Relaxed structures: P63/mmc Mg(0001) on Pna21 MgSiN2(100)

11 cells of Mg(0001) on 3 of MgSiN2(100), with [14-50] along [01-1]; the film is strained by +4.9% and −2.5% in the plane and −0.7% along its normal. The learned potential PET-MAD placed the film on the substrate, for up to three pairs of terminations. DFT then relaxed up to 6 Å on each side of the interface, with the rest of the substrate held and the rest of the film rigid, and the same atoms of each slab alone.

The interface (Mg97N84Si42), relaxed in r2SCAN+rVV10:
223
Lattice="4.9739 6.4453 0 -9.9478 6.4453 0 0 0 43.2" pbc="T T F"
N -4.579 5.487 6.877
N 0.394 5.487 6.877
Mg -7.543 5.611 6.923
Mg -2.569 5.611 6.923
Mg 2.405 5.611 6.923
N -4.579 11.932 6.877
N 0.695 2.598 7.224
N -4.279 9.043 7.224
N 0.695 9.043 7.224
Si -2.662 2.469 7.438
Si -7.636 8.914 7.438
Si -2.662 8.914 7.438
N -1.778 3.856 7.668
Si -4.991 4.114 7.729
Si -0.017 4.114 7.729
N -6.752 10.301 7.668
N -1.778 10.301 7.668
Si -4.991 10.56 7.729
Mg -0.005 0.757 7.775
Mg -4.978 7.202 7.775
Mg -0.004 7.202 7.775
N -7.063 7.418 7.974
N -2.089 7.418 7.974
N 2.885 7.418 7.974
N -4.61 4.202 9.497
N 0.364 4.202 9.497
N -4.61 10.648 9.497
Mg -2.489 4.057 9.674
Mg 2.485 4.057 9.674
Si -7.539 7.231 9.703
Si -2.565 7.231 9.703
Si 2.409 7.231 9.703
Mg -2.489 10.502 9.674
N -9.252 7.056 9.789
N -4.278 7.056 9.789
N 0.696 7.056 9.789
N -6.755 5.838 10.318
N -1.781 5.838 10.318
N 3.193 5.838 10.318
Si -5.024 5.625 10.412
Si -0.05 5.625 10.412
Si -5.024 12.07 10.412
Mg -0.002 2.423 10.476
Mg -4.976 8.868 10.476
Mg -0.002 8.868 10.476
N -2.108 2.216 10.608
N -7.082 8.662 10.608
N -2.108 8.662 10.608
N -4.591 5.444 12.104
N 0.383 5.444 12.104
N -4.591 11.889 12.104
Mg -7.463 5.654 12.236
Mg -2.489 5.654 12.236
Mg 2.485 5.653 12.236
Si -2.552 2.414 12.307
Si -7.525 8.859 12.307
Si -2.551 8.859 12.307
N 0.694 2.606 12.42
N -4.28 9.052 12.42
N 0.694 9.052 12.42
N -1.793 3.839 12.934
N -6.767 10.284 12.934
N -1.793 10.284 12.934
Si -5.038 4.031 13.047
Si -0.065 4.031 13.047
Si -5.038 10.476 13.047
Mg -0.002 0.792 13.118
Mg -4.976 7.237 13.118
Mg -0.002 7.237 13.118
N -7.078 7.447 13.25
N -2.104 7.447 13.25
N 2.87 7.447 13.25
N -4.591 4.224 14.734
N 0.383 4.224 14.734
N -4.591 10.669 14.734
Mg -2.489 4.014 14.866
Mg 2.485 4.014 14.866
Si -7.525 7.254 14.937
Si -2.552 7.254 14.937
Si 2.422 7.254 14.937
Mg -2.489 10.46 14.866
N -9.254 7.061 15.05
N -4.28 7.061 15.05
N 0.694 7.061 15.05
N -6.767 5.829 15.564
N -1.793 5.829 15.564
N 3.181 5.829 15.564
Mg -0.003 2.431 15.748
Si -5.038 5.637 15.677
Si -0.065 5.637 15.677
Mg -4.976 8.876 15.748
Mg -0.002 8.876 15.748
Si -5.038 12.082 15.677
N -2.104 2.221 15.88
N -7.078 8.667 15.88
N -2.104 8.667 15.88
N -4.591 5.444 17.365
N 0.383 5.444 17.365
N -4.591 11.889 17.365
Mg -7.463 5.654 17.496
Mg -2.489 5.654 17.496
Mg 2.485 5.653 17.496
Si -2.552 2.414 17.568
Si -7.525 8.859 17.568
Si -2.551 8.859 17.568
N 0.694 2.606 17.68
N -4.28 9.052 17.68
N 0.694 9.052 17.68
N -1.793 3.839 18.195
N -6.767 10.284 18.195
N -1.793 10.284 18.195
Si -5.038 4.031 18.307
Si -0.065 4.031 18.307
Si -5.038 10.476 18.307
Mg -0.002 0.792 18.379
Mg -4.976 7.237 18.379
Mg -0.002 7.237 18.379
N -7.078 7.447 18.511
N -2.104 7.447 18.511
N 2.87 7.447 18.511
N -4.591 4.227 19.992
N 0.382 4.229 19.994
N -4.591 10.668 19.994
Mg -2.494 4.025 20.121
Mg 2.478 4.021 20.117
Mg -2.49 10.462 20.121
Si -7.522 7.262 20.204
Si -2.548 7.26 20.201
Si 2.428 7.264 20.205
N -9.255 7.062 20.323
N -4.279 7.072 20.306
N 0.697 7.068 20.323
N -6.765 5.83 20.822
N -1.793 5.832 20.83
N 3.18 5.829 20.828
Si -5.037 5.645 20.917
Si -0.068 5.641 20.932
Si -5.044 12.078 20.926
Mg 0.004 2.438 21.017
Mg -4.977 8.877 21.017
Mg -0.001 8.882 21.022
N -2.104 2.249 21.131
N -7.095 8.693 21.136
N -2.107 8.68 21.136
N 0.384 5.426 22.625
N -4.558 5.455 22.597
N -4.588 11.856 22.62
Si -2.531 2.371 22.839
Mg -7.468 5.625 22.77
Mg 2.48 5.613 22.775
Mg -2.455 5.655 22.794
Si -7.512 8.793 22.854
Si -2.503 8.794 22.852
N 0.696 2.591 22.984
N -4.248 9.026 22.974
N 0.717 9.071 22.969
N -1.791 3.81 23.527
Si -5.01 4.067 23.549
N -6.756 10.239 23.513
N -1.762 10.259 23.475
Mg -0.035 0.756 23.636
Si -0.064 4.029 23.578
Mg -4.995 7.216 23.644
Si -5.029 10.452 23.56
Mg 0.06 7.247 23.689
N -7.071 7.379 23.701
N 2.838 7.388 23.703
N -2.031 7.416 23.764
Mg -2.404 3.856 25.54
Mg -2.121 10.148 25.491
Mg 2.804 3.866 25.569
Mg -7.255 7.133 25.7
Mg 2.656 7.197 25.699
Mg -2.172 7.035 25.765
Mg -4.811 5.448 26.233
Mg -4.648 11.824 26.245
Mg 0.243 2.246 26.312
Mg 0.332 5.248 26.267
Mg -4.66 8.727 26.393
Mg 0.244 8.598 27.5
Mg -7.042 4.604 28.441
Mg -1.681 2.768 28.546
Mg 2.489 6.234 28.573
Mg 1.595 3.385 28.678
Mg -6.098 7.46 28.72
Mg -2.863 8.062 28.699
Mg -0.779 5.803 28.834
Mg -9.254 6.924 28.797
Mg -5.224 10.402 28.83
Mg -3.825 5.041 28.852
Mg -1.052 1.019 31.292
Mg -3.313 3.363 31.292
Mg -0.148 3.949 31.292
Mg 3.017 4.535 31.292
Mg -5.574 5.707 31.292
Mg -2.409 6.292 31.292
Mg 0.756 6.878 31.292
Mg -7.835 8.05 31.292
Mg -4.67 8.636 31.292
Mg -1.504 9.222 31.292
Mg -3.765 11.566 31.292
Mg -1.587 2.777 33.87
Mg 1.579 3.363 33.87
Mg -3.848 5.121 33.87
Mg -0.682 5.707 33.87
Mg 2.483 6.293 33.87
Mg -9.274 6.879 33.87
Mg -6.108 7.465 33.87
Mg -2.943 8.051 33.87
Mg 0.222 8.637 33.87
Mg -5.204 10.395 33.87
Mg -2.039 10.98 33.87
Mg -1.054 1.02 36.467
Mg -3.315 3.364 36.467
Mg -0.15 3.95 36.467
Mg 3.015 4.536 36.467
Mg -5.576 5.708 36.467
Mg -2.411 6.294 36.467
Mg 0.755 6.88 36.467
Mg -7.837 8.052 36.467
Mg -4.672 8.637 36.467
Mg -1.506 9.223 36.467
Mg -3.767 11.567 36.467

The strained slab of P63/mmc Mg(0001) alone (Mg55), relaxed in r2SCAN+rVV10:
55
Lattice="4.9739 6.4453 0 -9.9478 6.4453 0 0 0 24" pbc="T T F"
Mg -1.063 1.048 6.827
Mg -3.322 3.39 6.831
Mg -0.154 3.977 6.832
Mg 3.01 4.562 6.833
Mg -5.579 5.732 6.829
Mg -2.42 6.32 6.828
Mg 0.747 6.906 6.829
Mg -7.847 8.08 6.828
Mg -4.68 8.664 6.827
Mg -1.515 9.247 6.828
Mg -3.771 11.595 6.837
Mg -1.605 2.801 9.426
Mg 1.56 3.387 9.429
Mg -7.03 4.557 9.428
Mg -3.865 5.146 9.428
Mg -0.703 5.733 9.424
Mg 2.463 6.318 9.426
Mg -9.294 6.904 9.425
Mg -6.13 7.488 9.423
Mg -2.962 8.074 9.425
Mg 0.204 8.662 9.425
Mg -5.223 10.416 9.427
Mg -1.054 1.044 11.998
Mg -3.315 3.388 11.998
Mg -0.149 3.974 11.998
Mg 3.016 4.559 11.998
Mg -5.575 5.731 11.998
Mg -2.41 6.317 11.998
Mg 0.755 6.903 11.998
Mg -7.836 8.075 11.998
Mg -4.671 8.661 11.998
Mg -1.506 9.247 11.998
Mg -3.767 11.591 11.998
Mg -1.588 2.802 14.576
Mg 1.577 3.388 14.576
Mg -7.014 4.56 14.576
Mg -3.849 5.146 14.576
Mg -0.684 5.732 14.576
Mg 2.481 6.318 14.576
Mg -9.275 6.904 14.576
Mg -6.11 7.49 14.576
Mg -2.945 8.075 14.576
Mg 0.22 8.662 14.576
Mg -5.206 10.419 14.576
Mg -1.056 1.045 17.173
Mg -3.317 3.389 17.173
Mg -0.151 3.975 17.173
Mg 3.014 4.561 17.173
Mg -5.577 5.732 17.173
Mg -2.412 6.318 17.173
Mg 0.753 6.904 17.173
Mg -7.838 8.076 17.173
Mg -4.673 8.662 17.173
Mg -1.508 9.248 17.173
Mg -3.769 11.592 17.173
